Relaxed crystal structures

CsCa2Cl5 (Cmmm), relaxed in r2SCAN+rVV10:
{"group": "Cmmm", "cell": {"a": 5.454, "b": 16.524, "c": 5.327}, "sites": [["Cs", "2c", 0.5, 0, 0.5], ["Ca", "4i", 0, 0.162, 0], ["Cl", "2a", 0, 0, 0], ["Cl", "4i", 0, 0.3299, 0], ["Cl", "4j", 0, 0.1502, 0.5]]}

CsCa2Cl5 (P-1), relaxed in r2SCAN+rVV10:
{"group": "P-1", "cell": {"a": 6.988, "b": 10.91, "c": 9.383, "alpha": 111.17, "beta": 106.59, "gamma": 108.58}, "sites": [["Cs", "2i", 0.2586, 0.2033, 0.4592], ["Ca", "2i", 0.195, 0.3974, -0.0083], ["Ca", "2i", 0.599, 0.1938, 0.003], ["Cl", "2i", 0.5034, 0.0881, 0.2067], ["Cl", "2i", 0.0511, 0.3145, 0.1911], ["Cl", "2i", 0.8159, 0.8553, 0.2071], ["Cl", "2i", 0.6378, 0.4767, 0.1848], ["Cl", "2i", 0.249, 0.6802, 0.1845]]}

RbCa2Cl5 (C2/m), relaxed in r2SCAN+rVV10:
{"group": "C2/m", "cell": {"a": 7.213, "b": 20.781, "c": 8.511, "beta": 118.75}, "sites": [["Rb", "2a", 0, 0, 0], ["Rb", "2c", 0, 0, 0.5], ["Ca", "4g", 0, 0.2033, 0], ["Ca", "4g", 0, 0.3971, 0], ["Cl", "4i", 0.5019, 0, 0.2069], ["Cl", "8j", 0.9292, 0.1141, 0.2041], ["Cl", "8j", 0.4357, 0.1993, 0.1884]]}

RbKCa4Cl10 (C2/m), relaxed in r2SCAN+rVV10:
{"group": "C2/m", "cell": {"a": 7.148, "b": 20.59, "c": 8.601, "beta": 119.32}, "sites": [["K", "2a", 0, 0, 0], ["Rb", "2c", 0, 0, 0.5], ["Ca", "4g", 0, 0.202, 0], ["Ca", "4g", 0, 0.3981, 0], ["Cl", "4i", 0.4909, 0, 0.2032], ["Cl", "8j", 0.9361, 0.1099, 0.1999], ["Cl", "8j", 0.4412, 0.1996, 0.1885]]}

Ca2CuCl5 (P-1), relaxed in r2SCAN+rVV10:
{"group": "P-1", "cell": {"a": 6.949, "b": 10.597, "c": 7.375, "alpha": 127.96, "beta": 71.73, "gamma": 109.17}, "sites": [["Cu", "2i", 0.9707, 0.0933, 0.2306], ["Ca", "2i", 0.1971, 0.3943, 0.0047], ["Ca", "2i", 0.5975, 0.193, -0.0043], ["Cl", "2i", 0.2937, 0.1038, 0.2558], ["Cl", "2i", 0.8936, 0.2969, 0.2561], ["Cl", "2i", 0.7045, 0.907, 0.2547], ["Cl", "2i", 0.5071, 0.4958, 0.2407], ["Cl", "2i", 0.0996, 0.6985, 0.247]]}

LiCa2Cl5 (P-1), relaxed in r2SCAN+rVV10:
{"group": "P-1", "cell": {"a": 6.973, "b": 10.655, "c": 7.464, "alpha": 127.65, "beta": 71.69, "gamma": 109.39}, "sites": [["Li", "2i", 0.9534, 0.1373, 0.3379], ["Ca", "2i", 0.2005, 0.3902, 0.0022], ["Ca", "2i", 0.5936, 0.1937, 0.005], ["Cl", "2i", 0.2957, 0.0987, 0.2545], ["Cl", "2i", 0.8945, 0.3024, 0.2544], ["Cl", "2i", 0.6987, 0.9025, 0.248], ["Cl", "2i", 0.5089, 0.4957, 0.238], ["Cl", "2i", 0.101, 0.6956, 0.2422]]}

LiCa2ICl4 (P-1), relaxed in r2SCAN+rVV10:
{"group": "P-1", "cell": {"a": 7.088, "b": 10.82, "c": 8.048, "alpha": 125.07, "beta": 73.08, "gamma": 109.21}, "sites": [["Li", "2i", 0.9678, 0.1135, 0.2818], ["Ca", "2i", 0.2132, 0.3803, -0.0072], ["Ca", "2i", 0.5951, 0.1912, 0.0087], ["Cl", "2i", 0.307, 0.092, 0.2338], ["Cl", "2i", 0.9083, 0.2834, 0.2141], ["Cl", "2i", 0.696, 0.8995, 0.2241], ["Cl", "2i", 0.5162, 0.4812, 0.21], ["I", "2i", 0.096, 0.7078, 0.2836]]}

LiCa2ICl4 (P-1), relaxed in r2SCAN:
{"group": "P-1", "cell": {"a": 7.127, "b": 10.893, "c": 8.202, "alpha": 124.27, "beta": 73.36, "gamma": 109.2}, "sites": [["Li", "2i", 0.9672, 0.115, 0.2831], ["Ca", "2i", 0.2117, 0.3794, -0.0086], ["Ca", "2i", 0.5956, 0.1868, -0.0014], ["Cl", "2i", 0.3083, 0.0921, 0.226], ["Cl", "2i", 0.9069, 0.2773, 0.2027], ["Cl", "2i", 0.6996, 0.8982, 0.2226], ["Cl", "2i", 0.5179, 0.4732, 0.1964], ["I", "2i", 0.094, 0.7046, 0.283]]}

LiCa2ICl3F (P-1), relaxed in r2SCAN+rVV10:
{"group": "P-1", "cell": {"a": 6.918, "b": 10.356, "c": 8.014, "alpha": 121.36, "beta": 74.86, "gamma": 109.14}, "sites": [["Li", "2i", 0.975, 0.1044, 0.2814], ["Ca", "2i", 0.241, 0.3896, -0.0161], ["Ca", "2i", 0.6042, 0.1883, -0.0261], ["Cl", "2i", 0.3278, 0.1053, 0.2296], ["Cl", "2i", 0.9221, 0.2611, 0.1738], ["Cl", "2i", 0.6905, 0.8978, 0.257], ["F", "2i", 0.5362, 0.421, 0.0808], ["I", "2i", 0.0667, 0.6897, 0.2996]]}

LiCa2ICl3F (P-1), relaxed in r2SCAN+rVV10:
{"group": "P-1", "cell": {"a": 6.86, "b": 10.421, "c": 7.397, "alpha": 98.03, "beta": 97.62, "gamma": 108.31}, "sites": [["Li", "2i", 0.106, 0.0796, 0.3061], ["Ca", "2i", 0.2292, 0.4134, -0.0042], ["Ca", "2i", 0.6182, 0.2023, -0.0147], ["Cl", "2i", 0.3911, 0.0473, 0.1991], ["Cl", "2i", 0.9965, 0.2474, 0.1975], ["Cl", "2i", 0.1535, 0.6213, 0.2129], ["F", "2i", 0.5492, 0.3979, 0.079], ["I", "2i", 0.7856, 0.8365, 0.305]]}

LiCa2ICl4 (P-1), relaxed in r2SCAN+rVV10:
{"group": "P-1", "cell": {"a": 7.142, "b": 10.844, "c": 6.854, "alpha": 102.17, "beta": 98.28, "gamma": 109.01}, "sites": [["Li", "2i", 0.1293, 0.0977, 0.3177], ["Ca", "2i", 0.2091, 0.412, 0.0193], ["Ca", "2i", 0.6304, 0.1975, 0.0213], ["Cl", "2i", 0.4017, 0.0443, 0.2281], ["Cl", "2i", 1.0097, 0.2647, 0.2509], ["Cl", "2i", 0.1745, 0.647, 0.2109], ["Cl", "2i", 0.5878, 0.4358, 0.2135], ["I", "2i", 0.7948, 0.8555, 0.2587]]}

LiCa2IBr2ClF (P-1), relaxed in r2SCAN+rVV10:
{"group": "P-1", "cell": {"a": 7.062, "b": 10.627, "c": 8.306, "alpha": 124.61, "beta": 76.24, "gamma": 108.85}, "sites": [["Li", "2i", 0.9693, 0.1095, 0.2934], ["Ca", "2i", 0.2432, 0.3984, -0.005], ["Ca", "2i", 0.5982, 0.1989, -0.0103], ["Br", "2i", 0.337, 0.1179, 0.2541], ["Br", "2i", 0.9269, 0.2945, 0.2161], ["Cl", "2i", 0.6998, 0.896, 0.2382], ["F", "2i", 0.5401, 0.4315, 0.0853], ["I", "2i", 0.083, 0.71, 0.2861]]}

LiCa2IBr2ClF (P-1), relaxed in r2SCAN+rVV10:
{"group": "P-1", "cell": {"a": 7.047, "b": 10.518, "c": 8.112, "alpha": 120.65, "beta": 76.7, "gamma": 108.9}, "sites": [["Li", "2i", 0.975, 0.1219, 0.2947], ["Ca", "2i", 0.2434, 0.394, -0.0096], ["Ca", "2i", 0.6145, 0.1924, -0.0312], ["Br", "2i", 0.3391, 0.1187, 0.2437], ["Cl", "2i", 0.9296, 0.2639, 0.1677], ["Br", "2i", 0.6922, 0.9006, 0.2776], ["F", "2i", 0.5425, 0.4187, 0.0716], ["I", "2i", 0.0674, 0.682, 0.2924]]}

LiCa2I2Cl2F (P-1), relaxed in r2SCAN+rVV10:
{"group": "P-1", "cell": {"a": 7.006, "b": 10.545, "c": 8.037, "alpha": 116.66, "beta": 78.2, "gamma": 108.41}, "sites": [["Li", "2i", 1.0162, 0.1338, 0.3031], ["Ca", "2i", 0.2429, 0.3988, -0.0117], ["Ca", "2i", 0.6181, 0.1877, -0.0359], ["Cl", "2i", 0.3391, 0.0963, 0.1998], ["Cl", "2i", 0.9355, 0.2607, 0.1645], ["I", "2i", 0.7043, 0.9022, 0.309], ["F", "2i", 0.5409, 0.408, 0.063], ["I", "2i", 0.0722, 0.6662, 0.291]]}

LiCa2IBr2ClF (P21/m), relaxed in r2SCAN+rVV10:
{"group": "P2_1/m", "cell": {"a": 7.254, "b": 4.11, "c": 14.727, "beta": 92.08}, "sites": [["Li", "2e", 0.931, 0.75, 0.4241], ["Ca", "2e", 0.2279, 0.25, 1.0055], ["Ca", "2e", 0.9181, 0.25, 0.2112], ["F", "2e", 0.9387, 0.25, 0.0536], ["Br", "2e", 0.1882, 0.75, 0.1632], ["Cl", "2e", 0.4266, 0.75, 0.9092], ["Br", "2e", 0.7086, 0.75, 0.2929], ["I", "2e", 0.1712, 0.25, 0.3985]]}

LiCa2IBr2ClF (P21/m), relaxed in r2SCAN+rVV10:
{"group": "P2_1/m", "cell": {"a": 7.363, "b": 4.12, "c": 13.701, "beta": 104.34}, "sites": [["Li", "2e", 0.1888, 0.25, 0.4957], ["Ca", "2e", 0.2142, 0.25, 0.9976], ["Ca", "2e", 0.7945, 0.25, 0.7565], ["I", "2e", 0.4871, 0.25, 0.3639], ["Br", "2e", 0.5056, 0.25, 0.8855], ["Br", "2e", 0.9232, 0.25, 0.1794], ["Cl", "2e", 0.9415, 0.25, 0.5902], ["F", "2e", 0.9027, 0.25, 0.9408]]}

LiCa2IBr2ClF (P1), relaxed in r2SCAN+rVV10:
{"group": "P1", "cell": {"a": 6.916, "b": 6.939, "c": 10.182, "alpha": 102.31, "beta": 100.58, "gamma": 104.97}, "sites": [["Li", "1a", 0, 0, 0], ["Li", "1a", 0.1054, 0.5743, 0.8306], ["Ca", "1a", 0.2417, 0.7366, 0.3177], ["Ca", "1a", 0.4499, 0.1207, 0.681], ["Ca", "1a", 0.6681, 0.4788, 0.1163], ["Ca", "1a", 0.8654, 0.8552, 0.4892], ["I", "1a", 0.287, 0.2855, 0.2275], ["I", "1a", 0.8376, 0.3195, 0.5818], ["Br", "1a", 0.0971, 0.9162, 0.7718], ["Br", "1a", 0.441, 0.5035, 0.8533], ["Br", "1a", 0.6173, 0.8774, 0.2325], ["Br", "1a", 0.6922, 0.1106, 0.942], ["Cl", "1a", 0.0219, 0.6821, 0.048], ["Cl", "1a", 0.5006, 0.7465, 0.561], ["F", "1a", 0.1963, 0.9842, 0.4815], ["F", "1a", 0.9095, 0.6095, 0.3219]]}
